Relaxed crystal structures

CaGe2P2 (R-3m), relaxed in r2SCAN:
{"group": "R-3m", "cell": {"a": 3.821, "c": 24.577}, "sites": [["Ca", "3a", 0, 0, 0], ["Ge", "6c", 0, 0, 0.2087], ["P", "6c", 0, 0, 0.4103]]}
